Relaxed structures: F-43m GaSb(100) on Pnma MoO3(100)

4 cells of GaSb(100) on 5 of MoO3(100), with [01-1] along [02-1]; the film is strained by +1.0% and −4.6% in the plane and +1.9% along its normal. The learned potential PET-MAD placed the film on the substrate, for up to three pairs of terminations. DFT then relaxed up to 6 Å on each side of the interface, with the rest of the substrate held and the rest of the film rigid, and the same atoms of each slab alone.

The strained slab of F-43m GaSb(100) alone (32 Ga and 32 Sb atoms), relaxed in r2SCAN+rVV10:
64
Lattice="-7.3737 3.9015 0 -3.6869 -7.8029 0 0 0 35.84" pbc="T T F"
Ga -4.548 -2.722 6.791
Ga -6.391 3.13 6.791
Sb -5.642 -5.011 6.864
Sb -8.984 -2.384 6.865
Sb -3.454 -0.433 6.864
Sb -7.485 0.841 6.865
Ga -3.626 -5.648 8.548
Ga -7.313 -3.697 8.549
Ga -1.783 -1.746 8.549
Ga -5.469 0.204 8.548
Sb -2.715 -3.694 10.109
Sb -6.38 -1.75 10.109
Sb -0.85 0.2 10.11
Sb -4.558 2.158 10.109
Ga -4.547 -2.722 11.697
Ga -8.234 -0.772 11.697
Ga -2.704 1.179 11.697
Ga -6.391 3.13 11.697
Sb -5.47 -4.672 13.223
Sb -9.157 -2.721 13.223
Sb -3.627 -0.771 13.223
Sb -7.313 1.18 13.223
Ga -3.626 -5.649 14.809
Ga -7.313 -3.698 14.809
Ga -1.782 -1.747 14.809
Ga -5.469 0.204 14.809
Sb -2.705 -3.697 16.335
Sb -6.392 -1.746 16.335
Sb -0.861 0.205 16.335
Sb -4.548 2.155 16.335
Ga -4.547 -2.722 17.92
Ga -8.234 -0.772 17.92
Ga -2.704 1.179 17.92
Ga -6.391 3.13 17.92
Sb -5.47 -4.672 19.447
Sb -9.157 -2.721 19.447
Sb -3.627 -0.771 19.447
Sb -7.313 1.18 19.447
Ga -3.626 -5.649 21.032
Ga -7.313 -3.698 21.032
Ga -1.782 -1.747 21.032
Ga -5.469 0.204 21.032
Sb -2.705 -3.697 22.558
Sb -6.392 -1.746 22.558
Sb -0.861 0.205 22.558
Sb -4.548 2.155 22.558
Ga -4.547 -2.722 24.144
Ga -8.234 -0.772 24.144
Ga -2.704 1.179 24.144
Ga -6.391 3.13 24.144
Sb -5.482 -4.683 25.656
Sb -9.148 -2.711 25.658
Sb -3.618 -0.76 25.658
Sb -7.325 1.17 25.656
Ga -3.629 -5.647 27.278
Ga -7.313 -3.699 27.291
Ga -1.783 -1.749 27.291
Ga -5.472 0.205 27.278
Sb -3.049 -3.538 28.88
Sb -6.045 -1.906 28.882
Sb -0.514 0.045 28.882
Sb -4.892 2.314 28.88
Ga -8.235 -0.774 29.047
Ga -2.704 1.177 29.047

The interface (32 Ga, 30 Mo, 90 O and 32 Sb atoms), relaxed in r2SCAN+rVV10:
184
Lattice="-7.3737 3.9015 0 -3.6869 -7.8029 0 0 0 60.48" pbc="T T F"
O -10.141 -3.789 6.944
O -6.455 -3.789 6.944
O -2.768 -3.789 6.944
O -6.455 0.112 6.944
O -2.768 0.112 6.944
Mo -10.141 -3.619 8.6
Mo -6.454 -3.619 8.6
Mo -2.768 -3.619 8.6
Mo -6.454 0.282 8.6
Mo -2.768 0.282 8.6
O -6.456 -5.787 8.817
O -2.769 -5.787 8.817
O -6.456 -1.886 8.817
O -2.769 -1.886 8.817
O -6.456 2.015 8.817
O -8.299 -3.917 9.141
O -4.612 -3.917 9.141
O -8.299 -0.015 9.141
O -4.612 -0.015 9.141
O -0.925 -0.015 9.141
O -10.143 -3.9 10.978
O -6.456 -3.9 10.978
O -2.77 -3.9 10.978
O -6.456 0.001 10.978
O -2.77 0.001 10.978
O -4.614 -5.923 11.278
O -8.301 -2.022 11.278
O -4.614 -2.022 11.278
O -8.3 1.88 11.278
O -4.614 1.88 11.278
Mo -8.297 -4.194 11.506
Mo -4.61 -4.194 11.506
Mo -8.297 -0.292 11.506
Mo -4.61 -0.292 11.506
Mo -0.923 -0.292 11.506
O -8.296 -4.035 13.171
O -4.609 -4.035 13.171
O -8.296 -0.134 13.171
O -4.609 -0.134 13.171
O -0.922 -0.134 13.171
O -6.452 -5.986 13.766
O -10.139 -2.085 13.766
O -6.452 -2.085 13.766
O -2.765 -2.085 13.766
O -6.452 1.817 13.766
Mo -6.452 -6.152 15.432
Mo -10.139 -2.25 15.432
Mo -6.452 -2.25 15.432
Mo -2.765 -2.25 15.432
Mo -6.452 1.651 15.432
O -10.139 -3.984 15.654
O -6.452 -3.984 15.654
O -2.765 -3.984 15.654
O -6.452 -0.082 15.654
O -2.765 -0.082 15.654
O -4.609 -5.853 15.962
O -8.296 -1.951 15.962
O -4.609 -1.951 15.962
O -0.922 -1.951 15.962
O -4.609 1.95 15.962
O -6.452 -5.852 17.782
O -2.765 -5.852 17.782
O -6.452 -1.95 17.782
O -2.765 -1.95 17.782
O -6.452 1.951 17.782
O -8.296 -3.819 18.091
O -4.609 -3.819 18.091
O -8.296 0.082 18.091
O -4.609 0.082 18.091
O -0.922 0.082 18.091
Mo -4.609 -5.553 18.313
Mo -8.296 -1.651 18.313
Mo -4.609 -1.651 18.313
Mo -0.922 -1.651 18.313
Mo -4.609 2.25 18.313
O -4.609 -5.718 19.979
O -8.296 -1.817 19.979
O -4.609 -1.817 19.979
O -0.922 -1.817 19.979
O -4.609 2.085 19.979
O -10.139 -3.767 20.574
O -6.452 -3.767 20.574
O -2.765 -3.767 20.574
O -6.452 0.134 20.574
O -2.765 0.134 20.574
Mo -10.113 -3.59 22.235
Mo -6.451 -3.587 22.234
Mo -2.766 -3.581 22.234
Mo -6.469 0.311 22.234
Mo -2.77 0.311 22.236
O -6.443 -5.76 22.445
O -2.766 -5.76 22.444
O -6.452 -1.854 22.448
O -2.757 -1.844 22.448
O -6.467 2.045 22.442
O -8.289 -3.877 22.756
O -4.607 -3.853 22.78
O -8.299 0.029 22.764
O -4.61 0.048 22.807
O -0.919 0.043 22.836
O -10.136 -3.949 24.54
O -2.766 -3.921 24.522
O -6.473 -0.006 24.545
O -6.437 -3.916 24.575
O -2.76 0.023 24.585
O -4.589 -5.858 25.043
O -8.307 -2.008 25.005
O -0.965 -1.97 24.952
O -4.608 -1.879 24.985
Mo -0.907 -0.196 25.018
O -4.595 1.888 24.986
Mo -4.601 -4.04 25.089
Mo -8.314 -0.171 25.125
Mo -4.631 -0.046 25.067
Mo -8.282 -4.002 25.17
O -4.52 -3.85 26.781
O -0.723 -0.054 26.799
O -8.321 0 26.806
O -8.273 -3.999 26.853
O -4.837 -0.03 26.878
Sb -3.63 -6.317 27.923
Sb -5.769 -1.563 27.876
Ga -6.158 -5.631 28.985
Ga -9.682 -3.879 29.592
Ga -7.094 -0.292 29.725
Ga -4.114 -1.855 29.932
Sb -2.673 0.08 30.91
Sb -4.712 -4.187 30.954
Sb -8.403 -2.106 31.106
Sb -6.523 1.85 31.093
Ga -6.447 -3.073 32.612
Ga -1.063 -1.065 32.634
Ga -4.579 0.806 32.593
Ga -2.875 -4.955 32.654
Sb -3.754 -6.94 34.16
Sb -7.441 -4.989 34.16
Sb -1.911 -3.039 34.16
Sb -5.597 -1.088 34.16
Ga -5.597 -5.966 35.745
Ga -9.284 -4.015 35.745
Ga -3.753 -2.064 35.745
Ga -7.44 -0.114 35.745
Sb -4.676 -4.014 37.272
Sb -8.363 -2.063 37.272
Sb -2.832 -0.113 37.272
Sb -6.519 1.838 37.272
Ga -2.832 -4.99 38.857
Ga -6.518 -3.04 38.857
Ga -0.988 -1.089 38.857
Ga -4.675 0.862 38.857
Sb -3.754 -6.94 40.383
Sb -7.441 -4.989 40.383
Sb -1.911 -3.039 40.383
Sb -5.597 -1.088 40.383
Ga -5.597 -5.966 41.969
Ga -9.284 -4.015 41.969
Ga -3.753 -2.064 41.969
Ga -7.44 -0.114 41.969
Sb -4.676 -4.014 43.495
Sb -8.363 -2.063 43.495
Sb -2.832 -0.113 43.495
Sb -6.519 1.838 43.495
Ga -2.832 -4.99 45.081
Ga -6.518 -3.04 45.081
Ga -0.988 -1.089 45.081
Ga -4.675 0.862 45.081
Sb -3.754 -6.94 46.607
Sb -7.441 -4.989 46.607
Sb -1.911 -3.039 46.607
Sb -5.597 -1.088 46.607
Ga -5.582 -5.989 48.196
Ga -9.297 -3.986 48.202
Ga -3.766 -2.035 48.202
Ga -7.425 -0.137 48.196
Sb -4.679 -4.013 49.708
Sb -6.523 1.839 49.708
Sb -8.362 -2.057 49.779
Sb -2.832 -0.106 49.779
Ga -2.598 -4.472 51.237
Ga -6.764 -3.567 51.225
Ga -1.234 -1.616 51.225
Ga -4.442 1.38 51.237
Sb -7.484 -4.966 53.217
Sb -1.953 -3.015 53.217

The strained slab of F-43m GaSb(100) alone (32 Ga and 32 Sb atoms), relaxed in r2SCAN+rVV10:
64
Lattice="-7.3737 3.9015 0 -3.6869 -7.8029 0 0 0 40.32" pbc="T T F"
Sb -5.889 -1.818 7.566
Sb -0.435 0.048 7.642
Ga -5.099 -6.131 9.344
Ga -9.591 -3.737 9.314
Ga -4.049 -1.761 9.307
Ga -6.904 -0.283 9.329
Sb -4.499 -3.977 10.75
Sb -8.346 -1.961 10.808
Sb -2.82 -0.009 10.835
Sb -6.358 1.868 10.763
Ga -6.457 -3.062 12.326
Ga -0.932 -1.113 12.341
Ga -2.788 -4.979 12.457
Ga -4.642 0.876 12.468
Sb -3.7 -6.942 13.932
Sb -7.387 -4.991 13.932
Sb -1.856 -3.041 13.932
Sb -5.543 -1.09 13.932
Ga -5.543 -5.968 15.517
Ga -9.229 -4.017 15.517
Ga -3.699 -2.066 15.517
Ga -7.386 -0.115 15.517
Sb -4.622 -4.016 17.044
Sb -8.308 -2.065 17.044
Sb -2.778 -0.115 17.044
Sb -6.465 1.836 17.044
Ga -2.777 -4.992 18.629
Ga -6.464 -3.042 18.629
Ga -0.934 -1.091 18.629
Ga -4.621 0.86 18.629
Sb -3.7 -6.942 20.155
Sb -7.387 -4.991 20.155
Sb -1.856 -3.041 20.155
Sb -5.543 -1.09 20.155
Ga -5.543 -5.968 21.741
Ga -9.229 -4.017 21.741
Ga -3.699 -2.066 21.741
Ga -7.386 -0.115 21.741
Sb -4.622 -4.016 23.267
Sb -8.308 -2.065 23.267
Sb -2.778 -0.115 23.267
Sb -6.465 1.836 23.267
Ga -2.777 -4.992 24.853
Ga -6.464 -3.042 24.853
Ga -0.934 -1.091 24.853
Ga -4.621 0.86 24.853
Sb -3.7 -6.942 26.379
Sb -7.387 -4.991 26.379
Sb -1.856 -3.041 26.379
Sb -5.543 -1.09 26.379
Ga -5.528 -5.991 27.968
Ga -9.242 -3.988 27.974
Ga -3.712 -2.037 27.974
Ga -7.371 -0.139 27.968
Sb -4.625 -4.015 29.48
Sb -6.469 1.837 29.48
Sb -8.308 -2.059 29.551
Sb -2.778 -0.108 29.551
Ga -2.544 -4.474 31.008
Ga -6.71 -3.569 30.997
Ga -1.18 -1.618 30.997
Ga -4.387 1.378 31.008
Sb -7.429 -4.967 32.989
Sb -1.899 -3.017 32.989
